Relaxed structures from a DFT study of interstitial O at the 90° Shockley partial in Si (Fd-3m)

They can include metastable forms and reference structures, such as a clean host or a free molecule. Learned potentials proposed many of the starting structures, and made any amorphous part.

The defect in the dipole's cell (OSi576), relaxed in r2SCAN:
577
Lattice="18.8433 -18.9121 -0.0004 21.0148 18.9121 -0.0003 0 0 15.3992" pbc="T T T"
Si 23.084 -12.988 0.046
Si 18.668 -12.203 0.043
Si 25.257 -12.153 0.036
Si 11.928 -9.852 0.033
Si 14.167 -9.048 0
Si 9.705 -5.787 0.048
Si 32.94 6.659 0.046
Si 28.493 9.858 0.031
Si 15.17 12.167 0.042
Si 21.754 12.212 0.042
Si 17.345 12.994 0.045
Si 23.969 13.001 0.05
Si 21.009 -16.15 0.11
Si 16.547 -15.354 0.101
Si 16.452 -12.992 0.052
Si 7.474 -6.654 0.053
Si 9.696 -3.371 0.069
Si 5.067 -2.746 0.113
Si 35.349 2.745 0.123
Si 8.648 2.898 0.129
Si 4.342 3.571 0.106
Si 17.25 15.344 0.104
Si 23.871 15.36 0.099
Si 19.422 16.16 0.112
Si 31.785 -2.848 0.152
Si 37.945 -0.395 0.207
Si 2.483 0.405 0.203
Si 4.74 -0.39 0.267
Si 35.684 0.39 0.284
Si 9.09 0.62 0.534
Si 31.366 -0.555 0.589
O 31.1 2.668 1.078
Si 29.079 -0.583 1.421
Si 11.36 0.629 1.421
Si 15.743 -0.396 1.685
Si 22.419 -0.384 1.744
Si 18.006 0.395 1.745
Si 24.683 0.407 1.681
Si 26.374 -5.915 1.839
Si 26.441 -3.575 1.797
Si 13.148 -3.474 1.821
Si 19.902 -3.54 1.82
Si 28.653 -2.872 1.78
Si 15.449 -2.741 1.814
Si 22.138 -2.733 1.808
Si 18.283 2.744 1.808
Si 24.981 2.752 1.805
Si 11.775 2.911 1.781
Si 27.286 3.488 1.793
Si 13.989 3.596 1.797
Si 20.518 3.55 1.817
Si 14.052 5.935 1.838
Si 15.295 -9.837 1.93
Si 21.948 -9.841 1.916
Si 28.52 -9.796 1.861
Si 17.526 -9.053 1.917
Si 24.144 -9.033 1.904
Si 30.74 -6.785 1.858
Si 17.56 -6.69 1.873
Si 24.168 -6.688 1.861
Si 13.085 -5.854 1.878
Si 19.793 -5.899 1.862
Si 20.628 5.909 1.86
Si 27.334 5.866 1.865
Si 16.258 6.702 1.861
Si 22.861 6.702 1.867
Si 9.685 6.8 1.857
Si 16.281 9.046 1.906
Si 22.897 9.065 1.914
Si 11.904 9.81 1.862
Si 18.478 9.852 1.916
Si 25.128 9.85 1.925
Si 17.695 -16.143 2.035
Si 19.892 -15.349 2.025
Si 13.087 -13.018 1.987
Si 19.786 -12.992 1.974
Si 15.314 -12.208 1.97
Si 21.984 -12.196 1.964
Si 10.814 -9.027 1.959
Si 10.827 -6.621 1.96
Si 32.918 -5.98 1.971
Si 6.318 -5.884 1.982
Si 6.245 -3.512 2.024
Si 8.466 -2.647 2.03
Si 5.439 2.77 2.041
Si 7.567 3.663 2.041
Si 7.507 5.994 1.966
Si 29.595 6.619 1.952
Si 29.61 9.027 1.957
Si 18.444 12.205 1.966
Si 25.106 12.221 1.968
Si 20.64 13.002 1.974
Si 20.537 15.358 2.028
Si 22.732 16.154 2.032
Si 32.864 -3.649 2.055
Si 35.014 -2.802 2.056
Si 1.412 -0.398 2.121
Si 39.018 0.409 2.125
Si 34.242 3.523 2.071
Si 34.679 -0.471 2.25
Si 5.806 0.424 2.215
Si 32.121 2.532 2.349
Si 8.086 -0.31 2.394
Si 32.425 0.207 2.517
Si 12.373 -0.304 3.416
Si 28.058 0.322 3.416
Si 25.761 -0.391 3.583
Si 14.667 0.406 3.584
Si 29.644 -3.75 3.731
Si 16.553 -3.538 3.745
Si 23.206 -3.526 3.737
Si 18.814 -2.75 3.741
Si 25.429 -2.735 3.713
Si 12.025 -2.646 3.738
Si 19.084 -0.399 3.676
Si 21.34 0.409 3.674
Si 14.995 2.749 3.713
Si 28.424 2.66 3.722
Si 21.609 2.76 3.735
Si 17.217 3.539 3.736
Si 23.871 3.549 3.733
Si 10.772 3.759 3.731
Si 18.64 -9.839 3.847
Si 25.225 -9.824 3.834
Si 20.855 -9.046 3.836
Si 27.421 -9.05 3.788
Si 14.199 -6.666 3.807
Si 20.887 -6.687 3.792
Si 27.423 -6.731 3.768
Si 29.641 -6.054 3.77
Si 16.453 -5.901 3.793
Si 23.101 -5.883 3.781
Si 17.322 5.895 3.78
Si 23.969 5.912 3.785
Si 10.778 6.064 3.77
Si 12.997 6.741 3.768
Si 19.536 6.699 3.789
Si 26.224 6.678 3.797
Si 13.001 9.061 3.789
Si 19.57 9.057 3.835
Si 26.254 9.059 3.844
Si 15.198 9.833 3.835
Si 21.785 9.852 3.844
Si 16.457 -12.988 3.903
Si 23.082 -12.991 3.895
Si 18.672 -12.199 3.893
Si 25.255 -12.157 3.885
Si 11.932 -9.847 3.884
Si 14.17 -9.047 3.851
Si 7.475 -6.654 3.901
Si 9.705 -5.787 3.897
Si 9.696 -3.37 3.918
Si 30.73 5.792 3.899
Si 32.955 6.666 3.908
Si 28.494 9.859 3.878
Si 15.172 12.166 3.89
Si 21.754 12.212 3.893
Si 17.349 12.987 3.905
Si 23.969 13.001 3.899
Si 23.872 15.36 3.948
Si 21.008 -16.151 3.959
Si 16.585 -15.346 3.969
Si 31.782 -2.936 4.014
Si 5.067 -2.745 3.962
Si 35.403 2.751 4
Si 8.646 2.898 3.978
Si 30.755 3.381 4.044
Si 4.341 3.569 3.955
Si 17.257 15.333 3.975
Si 19.427 16.157 3.966
Si 4.739 -0.39 4.116
Si 37.967 -0.397 4.067
Si 2.482 0.404 4.053
Si 35.717 0.392 4.142
Si 9.09 0.62 4.383
Si 31.343 -0.676 4.452
Si 29.058 -0.626 5.273
Si 11.359 0.629 5.27
Si 15.743 -0.395 5.534
Si 24.68 0.408 5.53
Si 26.429 -3.588 5.648
Si 28.643 -2.906 5.633
Si 22.417 -0.384 5.593
Si 18.006 0.395 5.594
Si 11.773 2.911 5.63
Si 27.279 3.486 5.647
Si 13.987 3.597 5.645
Si 28.519 -9.797 5.711
Si 30.738 -6.787 5.708
Si 17.561 -6.69 5.723
Si 24.164 -6.693 5.711
Si 13.085 -5.853 5.728
Si 19.794 -5.899 5.712
Si 26.37 -5.925 5.689
Si 13.149 -3.472 5.671
Si 19.902 -3.54 5.67
Si 15.449 -2.741 5.663
Si 22.139 -2.733 5.658
Si 18.283 2.744 5.656
Si 24.976 2.753 5.652
Si 20.519 3.55 5.663
Si 14.051 5.935 5.688
Si 20.628 5.909 5.708
Si 27.339 5.866 5.716
Si 16.256 6.703 5.71
Si 22.861 6.702 5.715
Si 9.685 6.799 5.707
Si 11.903 9.809 5.712
Si 13.097 -13.018 5.839
Si 19.788 -12.991 5.825
Si 15.322 -12.208 5.823
Si 21.985 -12.196 5.814
Si 15.296 -9.837 5.781
Si 21.948 -9.842 5.766
Si 17.528 -9.053 5.767
Si 10.814 -9.023 5.809
Si 24.143 -9.036 5.754
Si 10.827 -6.618 5.81
Si 32.925 -6.002 5.831
Si 6.317 -5.883 5.83
Si 7.507 5.993 5.816
Si 29.597 6.634 5.801
Si 16.28 9.046 5.756
Si 29.609 9.038 5.805
Si 22.896 9.065 5.763
Si 18.478 9.848 5.768
Si 25.128 9.851 5.773
Si 18.445 12.2 5.822
Si 25.106 12.221 5.817
Si 20.64 13.002 5.825
Si 17.716 -16.142 5.897
Si 19.906 -15.346 5.883
Si 32.869 -3.678 5.921
Si 6.245 -3.511 5.873
Si 34.991 -2.769 5.901
Si 8.466 -2.647 5.88
Si 5.439 2.77 5.891
Si 34.198 3.521 5.897
Si 7.567 3.662 5.891
Si 20.54 15.357 5.881
Si 22.735 16.153 5.884
Si 1.421 -0.399 5.977
Si 39.032 0.41 5.983
Si 31.981 2.651 5.959
Si 34.631 -0.421 6.082
Si 5.806 0.424 6.065
Si 8.086 -0.309 6.243
Si 32.349 0.306 6.28
Si 12.373 -0.304 7.265
Si 28.05 0.312 7.265
Si 25.754 -0.395 7.432
Si 14.666 0.406 7.434
Si 19.082 -0.399 7.525
Si 21.337 0.409 7.522
Si 27.423 -9.048 7.639
Si 20.886 -6.688 7.642
Si 27.426 -6.728 7.619
Si 29.646 -6.053 7.622
Si 16.453 -5.901 7.642
Si 23.1 -5.885 7.631
Si 29.65 -3.748 7.586
Si 16.552 -3.538 7.594
Si 23.203 -3.528 7.587
Si 18.814 -2.75 7.59
Si 25.425 -2.738 7.564
Si 12.025 -2.645 7.588
Si 14.992 2.75 7.561
Si 28.396 2.657 7.57
Si 21.604 2.76 7.583
Si 17.212 3.54 7.582
Si 23.865 3.551 7.579
Si 10.772 3.759 7.582
Si 17.32 5.896 7.629
Si 23.967 5.914 7.633
Si 10.778 6.064 7.62
Si 12.997 6.74 7.618
Si 19.534 6.699 7.638
Si 26.222 6.682 7.643
Si 13.001 9.06 7.64
Si 23.084 -12.99 7.746
Si 18.674 -12.2 7.744
Si 25.256 -12.156 7.736
Si 11.93 -9.847 7.732
Si 18.64 -9.84 7.698
Si 25.226 -9.823 7.684
Si 14.169 -9.047 7.7
Si 20.854 -9.047 7.686
Si 14.198 -6.666 7.657
Si 7.473 -6.649 7.749
Si 9.705 -5.784 7.746
Si 30.717 5.8 7.741
Si 19.57 9.056 7.686
Si 26.253 9.062 7.692
Si 15.201 9.826 7.691
Si 21.783 9.853 7.692
Si 28.491 9.866 7.725
Si 15.175 12.157 7.749
Si 21.754 12.213 7.743
Si 23.968 13.003 7.748
Si 21.017 -16.15 7.814
Si 16.567 -15.348 7.808
Si 16.46 -12.988 7.755
Si 9.696 -3.369 7.768
Si 31.779 -2.896 7.846
Si 5.068 -2.744 7.811
Si 35.373 2.756 7.83
Si 8.646 2.898 7.829
Si 30.726 3.383 7.795
Si 4.347 3.57 7.808
Si 32.95 6.666 7.753
Si 17.344 12.998 7.752
Si 17.246 15.351 7.816
Si 23.872 15.361 7.799
Si 19.422 16.16 7.814
Si 37.952 -0.395 7.91
Si 2.488 0.405 7.907
Si 4.743 -0.389 7.968
Si 35.695 0.399 7.981
Si 9.09 0.62 8.234
Si 31.34 -0.618 8.261
Si 29.062 -0.618 9.122
Si 11.36 0.629 9.121
Si 15.742 -0.396 9.383
Si 22.412 -0.385 9.441
Si 18.004 0.394 9.443
Si 24.674 0.406 9.378
Si 26.371 -5.923 9.539
Si 26.432 -3.585 9.498
Si 13.148 -3.472 9.521
Si 19.9 -3.54 9.52
Si 28.647 -2.9 9.484
Si 15.449 -2.741 9.513
Si 22.136 -2.734 9.508
Si 18.274 2.744 9.501
Si 24.96 2.753 9.498
Si 11.775 2.911 9.481
Si 27.259 3.488 9.492
Si 13.989 3.597 9.497
Si 20.505 3.551 9.506
Si 14.051 5.935 9.539
Si 15.295 -9.837 9.63
Si 21.948 -9.842 9.616
Si 28.521 -9.796 9.562
Si 17.526 -9.053 9.617
Si 24.144 -9.036 9.604
Si 30.739 -6.787 9.56
Si 17.56 -6.691 9.573
Si 24.165 -6.692 9.561
Si 13.085 -5.853 9.577
Si 19.793 -5.899 9.562
Si 20.624 5.909 9.556
Si 27.331 5.87 9.563
Si 29.588 6.643 9.643
Si 16.258 6.701 9.563
Si 22.855 6.706 9.56
Si 9.686 6.8 9.557
Si 16.282 9.044 9.61
Si 29.605 9.046 9.65
Si 22.894 9.068 9.61
Si 11.904 9.81 9.563
Si 18.477 9.853 9.617
Si 25.124 9.857 9.618
Si 17.702 -16.142 9.739
Si 19.898 -15.347 9.729
Si 13.092 -13.016 9.684
Si 19.788 -12.992 9.675
Si 15.319 -12.208 9.672
Si 21.985 -12.196 9.665
Si 10.813 -9.021 9.657
Si 10.827 -6.617 9.659
Si 32.919 -5.984 9.675
Si 6.315 -5.876 9.678
Si 6.245 -3.507 9.722
Si 34.987 -2.758 9.749
Si 8.467 -2.646 9.73
Si 31.959 2.657 9.721
Si 5.442 2.77 9.743
Si 34.181 3.524 9.733
Si 7.57 3.663 9.743
Si 7.508 5.994 9.667
Si 18.442 12.207 9.669
Si 25.105 12.226 9.665
Si 20.64 13.004 9.675
Si 20.536 15.359 9.73
Si 22.732 16.154 9.733
Si 32.859 -3.653 9.758
Si 1.414 -0.398 9.823
Si 39.021 0.41 9.827
Si 34.622 -0.41 9.929
Si 5.809 0.424 9.917
Si 8.088 -0.309 10.095
Si 32.339 0.322 10.116
Si 12.374 -0.303 11.115
Si 28.043 0.317 11.11
Si 25.749 -0.395 11.279
Si 14.668 0.406 11.284
Si 29.653 -3.743 11.436
Si 16.551 -3.539 11.444
Si 23.203 -3.528 11.437
Si 18.812 -2.751 11.44
Si 25.425 -2.738 11.413
Si 12.025 -2.645 11.438
Si 19.079 -0.4 11.374
Si 21.333 0.408 11.372
Si 14.996 2.749 11.413
Si 28.375 2.663 11.405
Si 21.582 2.761 11.424
Si 17.218 3.537 11.436
Si 23.829 3.556 11.411
Si 10.774 3.76 11.433
Si 18.639 -9.84 11.547
Si 25.227 -9.822 11.534
Si 14.168 -9.047 11.55
Si 20.854 -9.047 11.536
Si 27.423 -9.046 11.489
Si 14.198 -6.666 11.507
Si 20.885 -6.689 11.492
Si 27.427 -6.726 11.469
Si 29.646 -6.049 11.473
Si 16.452 -5.901 11.492
Si 23.1 -5.885 11.481
Si 17.323 5.893 11.481
Si 23.957 5.918 11.478
Si 10.779 6.065 11.471
Si 12.998 6.742 11.469
Si 19.536 6.698 11.488
Si 26.208 6.695 11.483
Si 13.002 9.062 11.491
Si 19.571 9.056 11.534
Si 26.247 9.072 11.536
Si 15.198 9.836 11.539
Si 21.785 9.852 11.544
Si 16.457 -12.988 11.603
Si 23.084 -12.99 11.596
Si 18.672 -12.2 11.593
Si 25.256 -12.156 11.586
Si 11.928 -9.845 11.581
Si 7.471 -6.641 11.596
Si 9.706 -5.784 11.596
Si 9.697 -3.369 11.618
Si 30.706 3.399 11.559
Si 30.709 5.813 11.575
Si 32.946 6.668 11.599
Si 28.484 9.878 11.567
Si 15.169 12.171 11.596
Si 21.754 12.212 11.592
Si 17.342 13.003 11.6
Si 23.969 13.002 11.599
Si 23.872 15.361 11.648
Si 21.01 -16.15 11.662
Si 16.559 -15.348 11.653
Si 31.779 -2.883 11.694
Si 5.068 -2.746 11.662
Si 35.362 2.76 11.672
Si 8.649 2.899 11.68
Si 4.342 3.57 11.657
Si 17.242 15.356 11.664
Si 19.419 16.162 11.663
Si 4.74 -0.39 11.817
Si 37.947 -0.392 11.758
Si 2.483 0.405 11.754
Si 35.69 0.405 11.828
Si 31.336 -0.605 12.109
Si 9.091 0.621 12.085
Si 29.058 -0.613 12.967
Si 11.361 0.629 12.971
Si 15.743 -0.396 13.234
Si 24.67 0.404 13.227
Si 26.434 -3.583 13.347
Si 28.649 -2.895 13.333
Si 22.41 -0.387 13.291
Si 18.006 0.394 13.295
Si 24.91 2.756 13.323
Si 11.776 2.911 13.331
Si 27.173 3.511 13.282
Si 13.99 3.596 13.347
Si 28.521 -9.794 13.412
Si 30.739 -6.781 13.411
Si 17.559 -6.691 13.422
Si 24.166 -6.691 13.411
Si 13.085 -5.853 13.427
Si 19.792 -5.9 13.412
Si 26.372 -5.921 13.389
Si 13.149 -3.473 13.371
Si 19.899 -3.541 13.369
Si 15.449 -2.741 13.364
Si 22.135 -2.735 13.357
Si 18.282 2.743 13.358
Si 20.517 3.55 13.366
Si 14.052 5.934 13.388
Si 20.627 5.909 13.409
Si 27.312 5.884 13.399
Si 16.258 6.702 13.411
Si 22.859 6.703 13.415
Si 9.686 6.802 13.407
Si 11.904 9.814 13.414
Si 13.09 -13.013 13.53
Si 19.786 -12.992 13.525
Si 15.318 -12.208 13.52
Si 21.984 -12.196 13.514
Si 15.294 -9.837 13.48
Si 21.948 -9.842 13.466
Si 17.526 -9.054 13.467
Si 10.811 -9.023 13.507
Si 24.144 -9.035 13.454
Si 10.827 -6.619 13.509
Si 32.917 -5.974 13.526
Si 6.318 -5.883 13.532
Si 31.946 2.677 13.474
Si 7.508 5.995 13.517
Si 29.568 6.669 13.466
Si 16.281 9.046 13.456
Si 22.896 9.066 13.463
Si 29.596 9.061 13.488
Si 18.478 9.851 13.464
Si 25.127 9.852 13.473
Si 18.444 12.204 13.514
Si 25.105 12.222 13.518
Si 20.64 13.003 13.524
Si 17.696 -16.142 13.587
Si 19.893 -15.348 13.577
Si 32.855 -3.64 13.613
Si 6.245 -3.511 13.574
Si 34.985 -2.752 13.598
Si 8.466 -2.647 13.58
Si 5.44 2.771 13.591
Si 34.172 3.529 13.575
Si 7.568 3.663 13.591
Si 20.536 15.359 13.577
Si 22.733 16.154 13.581
Si 1.412 -0.398 13.672
Si 39.018 0.41 13.676
Si 34.614 -0.402 13.775
Si 5.807 0.424 13.765
Si 8.087 -0.31 13.944
Si 32.333 0.353 13.962
Si 12.374 -0.304 14.966
Si 28.045 0.326 14.952
Si 25.754 -0.395 15.128
Si 14.668 0.405 15.135
Si 19.083 -0.4 15.226
Si 21.339 0.409 15.225
Si 28.271 2.693 15.165
Si 30.534 3.465 15.17
Si 27.425 -9.041 15.339
Si 20.885 -6.689 15.342
Si 27.432 -6.719 15.319
Si 29.651 -6.035 15.323
Si 16.452 -5.902 15.342
Si 23.099 -5.885 15.33
Si 29.663 -3.725 15.287
Si 16.552 -3.539 15.295
Si 23.202 -3.528 15.286
Si 18.813 -2.751 15.291
Si 25.424 -2.737 15.262
Si 12.025 -2.646 15.288
Si 14.996 2.749 15.263
Si 21.605 2.76 15.288
Si 17.217 3.538 15.286
Si 23.865 3.55 15.287
Si 10.773 3.759 15.282
Si 17.322 5.895 15.33
Si 23.965 5.913 15.335
Si 10.779 6.064 15.32
Si 12.998 6.74 15.317
Si 19.537 6.699 15.339
Si 26.219 6.682 15.345
Si 13.002 9.06 15.339
Si 18.637 -9.842 15.397
Si 25.229 -9.819 15.384
Si 20.852 -9.048 15.385
Si 14.197 -6.667 15.357
Si 30.684 5.846 15.391
Si 19.571 9.057 15.384
Si 26.252 9.062 15.393
Si 15.199 9.834 15.386
Si 21.785 9.852 15.394
